Relaxed structures: Pmmn CuTe(001) on F-43m ZnTe(110)

8 cells of CuTe(001) on 4 of ZnTe(110), with [1-20] along [1-10]; the film is strained by +3.7% and −0.8% in the plane and −1.9% along its normal. The learned potential PET-MAD placed the film on the substrate, for up to three pairs of terminations. DFT then relaxed up to 6 Å on each side of the interface, with the rest of the substrate held and the rest of the film rigid, and the same atoms of each slab alone.

The interface (32 Cu, 68 Te and 36 Zn atoms), relaxed in r2SCAN+rVV10:
136
Lattice="-8.606 0 0 -4.303 -12.1707 0 0 0 44.8" pbc="T T F"
Te -10.761 -7.771 6.595
Te -6.458 -7.771 6.595
Te -6.458 -1.685 6.595
Te -2.155 -1.685 6.595
Zn -8.611 -6.551 7.323
Zn -4.308 -6.551 7.323
Zn -8.611 -0.466 7.323
Zn -4.308 -0.466 7.323
Zn -10.759 -9.112 8.855
Zn -6.456 -9.112 8.855
Zn -6.456 -3.026 8.855
Zn -2.153 -3.026 8.855
Te -8.609 -10.642 8.96
Te -4.306 -10.642 8.96
Te -8.609 -4.557 8.96
Te -4.306 -4.557 8.96
Te -10.757 -7.623 11.063
Te -6.454 -7.623 11.063
Zn -8.605 -6.096 11.107
Zn -4.302 -6.096 11.107
Te -6.454 -1.538 11.063
Te -2.151 -1.538 11.063
Zn -8.605 -0.011 11.107
Zn -4.302 -0.011 11.107
Te -8.606 -10.649 13.23
Te -4.303 -10.649 13.23
Zn -10.758 -9.128 13.23
Zn -6.455 -9.128 13.23
Te -8.606 -4.564 13.23
Te -4.303 -4.564 13.23
Zn -6.455 -3.043 13.23
Zn -2.151 -3.043 13.23
Te -10.758 -7.607 15.381
Te -6.455 -7.607 15.381
Zn -8.606 -6.085 15.381
Zn -4.303 -6.085 15.381
Te -6.455 -1.521 15.381
Te -2.151 -1.521 15.381
Zn -4.303 0 15.381
Zn 0 0 15.381
Te -8.606 -10.649 17.533
Te -4.303 -10.649 17.533
Zn -10.758 -9.128 17.533
Zn -6.455 -9.128 17.533
Te -8.606 -4.564 17.533
Te -4.303 -4.564 17.533
Zn -6.455 -3.043 17.533
Zn -2.151 -3.043 17.533
Te -10.752 -7.609 19.678
Te -6.448 -7.614 19.687
Zn -8.597 -6.085 19.667
Zn -4.299 -6.084 19.668
Te -6.457 -1.539 19.699
Te -2.154 -1.541 19.699
Zn -8.61 -0.021 19.654
Zn -4.304 -0.021 19.653
Te -4.305 -10.652 21.794
Te -8.6 -10.647 21.789
Zn -10.761 -9.125 21.846
Te -8.601 -4.525 21.805
Te -4.299 -4.529 21.808
Zn -6.454 -9.114 21.874
Zn -6.446 -2.992 21.93
Zn -2.145 -2.995 21.929
Zn -8.64 -6.527 23.418
Zn -4.331 -6.528 23.428
Zn -8.573 -0.427 23.487
Zn -4.259 -0.423 23.477
Te -10.788 -7.778 24.076
Te -6.489 -7.753 24.102
Te -2.115 -1.662 24.189
Te -6.413 -1.644 24.182
Te -4.658 -12.069 27.639
Te -9.496 -10.526 27.636
Te -3.066 -4.472 27.649
Te -5.701 -9.021 27.689
Te -6.824 -5.988 27.69
Te -7.922 -2.955 27.654
Te -4.141 -1.423 27.661
Te -10.562 -7.493 27.752
Cu -11.386 -11.311 29.277
Cu -7.606 -9.799 29.293
Cu -4.944 -5.213 29.312
Cu -9.79 -3.7 29.299
Cu -6.024 -2.179 29.281
Cu -2.25 -0.648 29.275
Cu -3.838 -8.279 29.36
Cu -8.686 -6.731 29.366
Cu -8.975 -12.043 29.808
Cu -5.193 -10.555 29.832
Cu -7.369 -4.435 29.834
Cu -3.597 -2.95 29.82
Cu -8.438 -1.422 29.817
Cu -10.017 -9.089 29.864
Cu -6.264 -7.526 29.854
Cu -2.524 -5.933 29.862
Te -7.082 -11.32 31.459
Te -11.921 -9.811 31.485
Te -8.147 -8.277 31.485
Te -4.394 -6.731 31.486
Te -9.235 -5.203 31.489
Te -5.482 -3.691 31.465
Te -1.719 -2.17 31.456
Te -6.547 -0.659 31.45
Te -4.666 -12.066 34.78
Te -9.506 -10.544 34.78
Te -5.741 -9.023 34.78
Te -10.582 -7.502 34.78
Te -6.817 -5.98 34.78
Te -3.052 -4.459 34.78
Te -7.893 -2.938 34.78
Te -4.128 -1.416 34.78
Cu -11.387 -11.299 36.403
Cu -7.622 -9.777 36.403
Cu -3.856 -8.256 36.403
Cu -8.697 -6.735 36.403
Cu -4.932 -5.213 36.403
Cu -9.773 -3.692 36.403
Cu -6.008 -2.171 36.403
Cu -2.243 -0.649 36.403
Cu -8.973 -12.07 36.922
Cu -5.208 -10.549 36.922
Cu -10.049 -9.027 36.922
Cu -6.284 -7.506 36.922
Cu -2.519 -5.985 36.922
Cu -7.36 -4.463 36.922
Cu -3.595 -2.942 36.922
Cu -8.435 -1.421 36.922
Te -7.093 -11.31 38.553
Te -11.934 -9.788 38.553
Te -8.169 -8.267 38.553
Te -4.404 -6.746 38.553
Te -9.245 -5.224 38.553
Te -5.479 -3.703 38.553
Te -1.714 -2.182 38.553
Te -6.555 -0.66 38.553

The strained slab of Pmmn CuTe(001) alone (32 Cu and 32 Te atoms), relaxed in r2SCAN+rVV10:
64
Lattice="-8.606 0 0 -4.303 -12.1707 0 0 0 24" pbc="T T F"
Te -4.665 -12.078 6.562
Te -9.506 -10.556 6.562
Te -5.741 -9.035 6.562
Te -10.581 -7.513 6.562
Te -6.816 -5.992 6.562
Te -3.051 -4.471 6.562
Te -7.892 -2.949 6.562
Te -4.127 -1.428 6.562
Cu -11.388 -11.317 8.202
Cu -7.623 -9.796 8.202
Cu -3.858 -8.274 8.202
Cu -8.699 -6.753 8.202
Cu -4.934 -5.232 8.202
Cu -9.774 -3.71 8.202
Cu -6.009 -2.189 8.202
Cu -2.244 -0.668 8.202
Cu -8.967 -12.077 8.73
Cu -5.202 -10.556 8.73
Cu -10.043 -9.034 8.73
Cu -6.278 -7.513 8.73
Cu -2.513 -5.992 8.73
Cu -7.354 -4.47 8.73
Cu -3.589 -2.949 8.73
Cu -8.43 -1.428 8.73
Te -7.084 -11.317 10.357
Te -11.925 -9.796 10.357
Te -8.16 -8.274 10.357
Te -4.395 -6.753 10.357
Te -9.236 -5.232 10.357
Te -5.471 -3.71 10.357
Te -1.706 -2.189 10.357
Te -6.546 -0.668 10.357
Te -4.661 -12.073 13.511
Te -9.502 -10.552 13.511
Te -5.737 -9.03 13.511
Te -10.578 -7.509 13.511
Te -6.813 -5.988 13.511
Te -3.047 -4.466 13.511
Te -7.888 -2.945 13.511
Te -4.123 -1.424 13.511
Cu -11.382 -11.306 15.134
Cu -7.617 -9.785 15.134
Cu -3.852 -8.263 15.134
Cu -8.693 -6.742 15.134
Cu -4.928 -5.221 15.134
Cu -9.769 -3.699 15.134
Cu -6.004 -2.178 15.134
Cu -2.238 -0.657 15.134
Cu -8.969 -12.077 15.652
Cu -5.204 -10.556 15.652
Cu -10.045 -9.034 15.652
Cu -6.28 -7.513 15.652
Cu -2.514 -5.992 15.652
Cu -7.355 -4.47 15.652
Cu -3.59 -2.949 15.652
Cu -8.431 -1.428 15.652
Te -7.089 -11.317 17.284
Te -11.93 -9.796 17.284
Te -8.165 -8.274 17.284
Te -4.399 -6.753 17.284
Te -9.24 -5.232 17.284
Te -5.475 -3.71 17.284
Te -1.71 -2.189 17.284
Te -6.551 -0.668 17.284
